Relaxed structures: P21/c HfO2(10-1) on P-3m1 CaZn2As2(10-11)

2 cells of HfO2(10-1) on 2 of CaZn2As2(10-11), with [1-11] along [2-1-1-3]; the film is strained by −2.3% and −4.4% in the plane and +4.2% along its normal. The learned potential PET-MAD placed the film on the substrate, for up to three pairs of terminations. DFT then relaxed up to 6 Å on each side of the interface, with the rest of the substrate held and the rest of the film rigid, and the same atoms of each slab alone.

The interface (28 As, 14 Ca, 40 Hf, 80 O and 28 Zn atoms), relaxed in r2SCAN+rVV10:
190
Lattice="2.0668 7.8292 0 -8.2672 0 0 0 0 56" pbc="T T F"
Zn -4.137 2.436 6.959
Zn -0.004 2.436 6.959
As -6.205 3.704 7.078
As -2.072 3.704 7.078
Ca -4.142 5.819 7.4
Ca -0.009 5.819 7.4
As -4.142 0.099 7.524
As -0.009 0.099 7.524
Zn -6.207 1.232 8.428
Zn -2.074 1.232 8.428
Zn -6.2 4.061 9.579
Zn -2.067 4.061 9.579
As -4.136 5.314 10.308
As -0.003 5.314 10.308
Ca -6.205 7.471 10.548
Ca -2.071 7.471 10.548
As -6.203 1.788 10.831
As -2.07 1.788 10.831
Zn -4.134 3.026 11.495
Zn 0 3.026 11.495
Zn -4.134 5.731 12.788
Zn 0 5.731 12.788
As -6.2 6.963 13.496
As -2.067 6.963 13.496
Ca -6.2 1.282 13.733
Ca -2.067 1.282 13.733
As -4.134 3.43 13.97
As 0 3.43 13.97
Zn -6.2 4.662 14.678
Zn -2.067 4.662 14.678
Zn -6.2 7.367 15.971
Zn -2.067 7.367 15.971
As -6.2 0.77 16.679
As -2.067 0.77 16.679
Ca -4.134 2.919 16.917
Ca 0 2.919 16.917
As -6.2 5.067 17.154
As -2.067 5.067 17.154
Zn -4.134 6.299 17.862
Zn 0 6.299 17.862
Zn -6.2 1.175 19.155
Zn -2.067 1.175 19.155
As -4.134 2.407 19.863
As 0 2.407 19.863
Ca -6.2 4.556 20.1
Ca -2.067 4.556 20.1
As -4.134 6.704 20.338
As 0 6.704 20.338
Zn -4.134 0.107 21.046
Zn 0 0.107 21.046
Zn -4.134 2.812 22.339
Zn 0 2.812 22.339
As -6.221 4.023 23.047
As -2.061 4.044 23.04
Ca -4.111 6.226 23.231
Ca -0.016 6.201 23.304
As -4.084 0.512 23.545
As 0.001 0.531 23.513
Zn -6.138 1.67 24.206
Zn -2.063 1.756 24.279
Zn -6.216 4.475 25.46
Zn -2.11 4.466 25.468
As -4.227 5.796 26.082
As -0.04 5.515 26.409
Ca 1.937 7.806 26.398
As -6.091 2.009 26.712
As -2.125 2.077 26.846
Zn -4.119 3.534 26.861
Zn 0.063 3.148 27.289
Ca -2.268 7.225 27.412
O 1.533 7.393 28.538
O -4.034 3.776 28.826
Hf 0.318 5.858 29.245
O -1.838 5.635 29.283
Hf -5.021 2.094 29.37
O -3.213 7.768 29.518
O -7.065 1.683 29.595
O -0.104 3.845 29.59
Hf -2.244 3.637 29.744
Hf -5.291 7.555 29.89
O -3.115 1.778 30.141
O -6.169 5.652 30.222
O -0.366 7.063 30.72
O -5.565 3.124 30.942
Hf -2.372 6.572 31.137
Hf 0.654 2.682 31.269
O -0.197 0.649 31.439
O -3.247 4.61 31.353
O -1.407 2.901 31.698
O -4.429 6.822 31.749
Hf -2.261 0.956 31.837
Hf -5.327 4.885 31.902
O -4.219 0.47 32.269
O 0.954 4.425 32.327
O -6.632 1.762 32.847
O -1.437 5.679 32.779
Hf -2.446 3.975 33.336
Hf -7.628 0.05 33.362
O -4.588 3.609 33.488
O 0.549 7.523 33.479
O -2.734 1.915 33.757
O -5.83 5.84 33.792
Hf -4.884 1.566 33.891
Hf 0.278 5.502 33.909
O -0.767 3.823 34.494
O -3.868 7.738 34.494
O -0.057 1.232 34.835
O -3.157 5.147 34.835
Hf -1.98 0.65 35.387
Hf -5.08 4.564 35.387
O -5.968 2.608 35.545
O -0.801 6.522 35.545
O -4.035 0.912 35.84
O 1.132 4.826 35.84
Hf 0.243 2.869 35.996
Hf -2.857 6.783 35.996
O -1.679 2.285 36.551
O -4.779 6.2 36.551
O -4.07 3.611 36.891
O 1.097 7.526 36.891
Hf -5.135 1.938 37.456
Hf 0.032 5.852 37.456
O -7.288 1.575 37.594
O -2.121 5.489 37.594
O -0.235 3.823 37.906
O -3.336 7.738 37.906
Hf -2.388 3.459 38.044
Hf -5.488 7.373 38.044
O -3.454 1.787 38.611
O -6.554 5.702 38.611
O -5.844 3.111 38.952
O -0.677 7.026 38.952
Hf 0.501 2.529 39.503
Hf -2.6 6.443 39.503
O -0.388 0.572 39.661
O -3.488 4.487 39.661
O -1.554 2.791 39.956
O -4.655 6.705 39.956
Hf -2.444 0.833 40.113
Hf -5.544 4.748 40.113
O -4.366 0.25 40.667
O 0.801 4.164 40.667
O -6.757 1.575 41.007
O -1.59 5.49 41.007
Hf -2.655 3.817 41.573
Hf -5.755 7.731 41.573
O -4.808 3.454 41.711
O 0.359 7.369 41.711
O -2.922 1.788 42.022
O -6.022 5.702 42.022
Hf -5.075 1.423 42.16
Hf 0.092 5.338 42.16
O -0.974 3.666 42.727
O -4.074 7.581 42.727
O -0.264 1.076 43.068
O -3.364 4.99 43.068
Hf -2.174 0.529 43.654
Hf -5.274 4.443 43.654
O -6.147 2.473 43.783
O -0.98 6.388 43.783
O -4.248 0.752 44.073
O 0.919 4.667 44.073
Hf 0.029 2.709 44.238
Hf -3.071 6.624 44.238
O -1.899 2.223 44.765
O -4.999 6.138 44.765
O -4.338 3.53 45.26
O 0.829 7.445 45.26
Hf -5.329 1.786 45.658
Hf -0.162 5.7 45.658
O -7.452 1.454 45.813
O -2.285 5.369 45.813
O -0.404 3.671 46.218
O -3.504 7.585 46.218
Hf -2.586 3.361 46.409
Hf -5.686 7.275 46.409
O -3.545 1.506 46.713
O -6.645 5.421 46.713
O -5.893 2.7 47.371
O -0.726 6.615 47.371
Hf 0.256 2.474 47.774
Hf -2.844 6.389 47.774
O -0.457 0.513 47.957
O -3.557 4.427 47.957
Hf -2.57 0.639 48.159
O -1.75 2.604 48.182
Hf -5.67 4.553 48.159
O -4.85 6.519 48.182
O 0.977 3.839 49.075
O -2.123 7.754 49.075

The strained slab of P21/c HfO2(10-1) alone (40 Hf and 80 O atoms), relaxed in r2SCAN+rVV10:
120
Lattice="2.0668 7.8292 0 -8.2672 0 0 0 0 33.6" pbc="T T F"
O -3.775 3.361 6.507
O 1.391 7.276 6.507
O -7.015 1.716 7.394
Hf -4.903 1.994 7.417
O -1.848 5.631 7.394
Hf 0.264 5.909 7.417
O -0.16 3.845 7.61
O -3.26 7.76 7.61
Hf -2.258 3.671 7.798
Hf -5.358 7.586 7.798
O -3.058 1.735 8.239
O -6.159 5.651 8.239
O -5.514 3.121 8.879
O -0.347 7.035 8.879
Hf 0.677 2.69 9.157
Hf -2.424 6.604 9.157
O -0.174 0.689 9.356
O -3.274 4.604 9.356
O -1.371 2.908 9.76
O -4.471 6.823 9.761
Hf -2.231 0.974 9.928
Hf -5.331 4.888 9.928
O -4.207 0.487 10.311
O 0.96 4.401 10.311
O -6.619 1.765 10.814
O -1.452 5.679 10.814
Hf -7.6 0.066 11.357
Hf -2.433 3.981 11.357
O -4.582 3.612 11.496
O 0.585 7.526 11.496
O -2.731 1.923 11.801
O -5.831 5.838 11.801
Hf -4.888 1.578 11.908
Hf 0.279 5.493 11.908
O -0.761 3.827 12.511
O -3.861 7.742 12.511
O -0.051 1.237 12.852
O -3.151 5.151 12.852
Hf -1.973 0.654 13.404
Hf -5.074 4.569 13.404
O -5.962 2.612 13.562
O -0.795 6.527 13.562
O -4.028 0.916 13.857
O 1.139 4.831 13.857
Hf 0.249 2.873 14.014
Hf -2.851 6.788 14.014
O -1.673 2.29 14.568
O -4.773 6.204 14.568
O -4.064 3.615 14.908
O 1.103 7.53 14.908
Hf -5.129 1.942 15.474
Hf 0.038 5.856 15.474
O -7.282 1.579 15.611
O -2.115 5.494 15.611
O -0.229 3.827 15.923
O -3.329 7.742 15.923
Hf -2.382 3.463 16.061
Hf -5.482 7.378 16.061
O -3.448 1.792 16.628
O -6.548 5.706 16.628
O -5.838 3.116 16.969
O -0.671 7.03 16.969
Hf 0.507 2.533 17.521
Hf -2.593 6.447 17.521
O -0.382 0.576 17.678
O -3.482 4.491 17.678
O -1.548 2.795 17.973
O -4.648 6.71 17.973
Hf -2.438 0.837 18.13
Hf -5.538 4.752 18.13
O -4.36 0.254 18.684
O 0.807 4.169 18.684
O -6.75 1.579 19.024
O -1.583 5.494 19.024
Hf -2.649 3.821 19.59
Hf -5.749 7.735 19.59
O -4.801 3.458 19.728
O 0.366 7.373 19.728
O -2.916 1.792 20.04
O -6.016 5.706 20.04
Hf -5.069 1.427 20.177
Hf 0.099 5.342 20.177
O -0.968 3.671 20.744
O -4.068 7.585 20.744
O -0.258 1.08 21.085
O -3.358 4.995 21.085
Hf -2.168 0.533 21.671
Hf -5.268 4.448 21.671
O -6.141 2.477 21.8
O -0.974 6.392 21.8
O -4.242 0.756 22.09
O 0.925 4.671 22.09
Hf 0.035 2.713 22.255
Hf -3.065 6.628 22.255
O -1.893 2.228 22.782
O -4.993 6.142 22.782
O -4.332 3.535 23.278
O 0.835 7.449 23.278
Hf -5.323 1.79 23.675
Hf -0.156 5.704 23.675
O -7.446 1.458 23.83
O -2.279 5.373 23.83
O -0.398 3.675 24.235
O -3.498 7.589 24.235
Hf -2.58 3.365 24.426
Hf -5.68 7.279 24.426
O -3.539 1.511 24.73
O -6.639 5.425 24.73
O -5.887 2.704 25.388
O -0.72 6.619 25.388
Hf 0.262 2.479 25.791
Hf -2.838 6.393 25.791
O -0.451 0.517 25.975
O -3.551 4.431 25.975
Hf -2.564 0.643 26.177
O -1.744 2.608 26.199
Hf -5.664 4.558 26.177
O -4.844 6.523 26.199
O 0.984 3.843 27.093
O -2.117 7.758 27.093
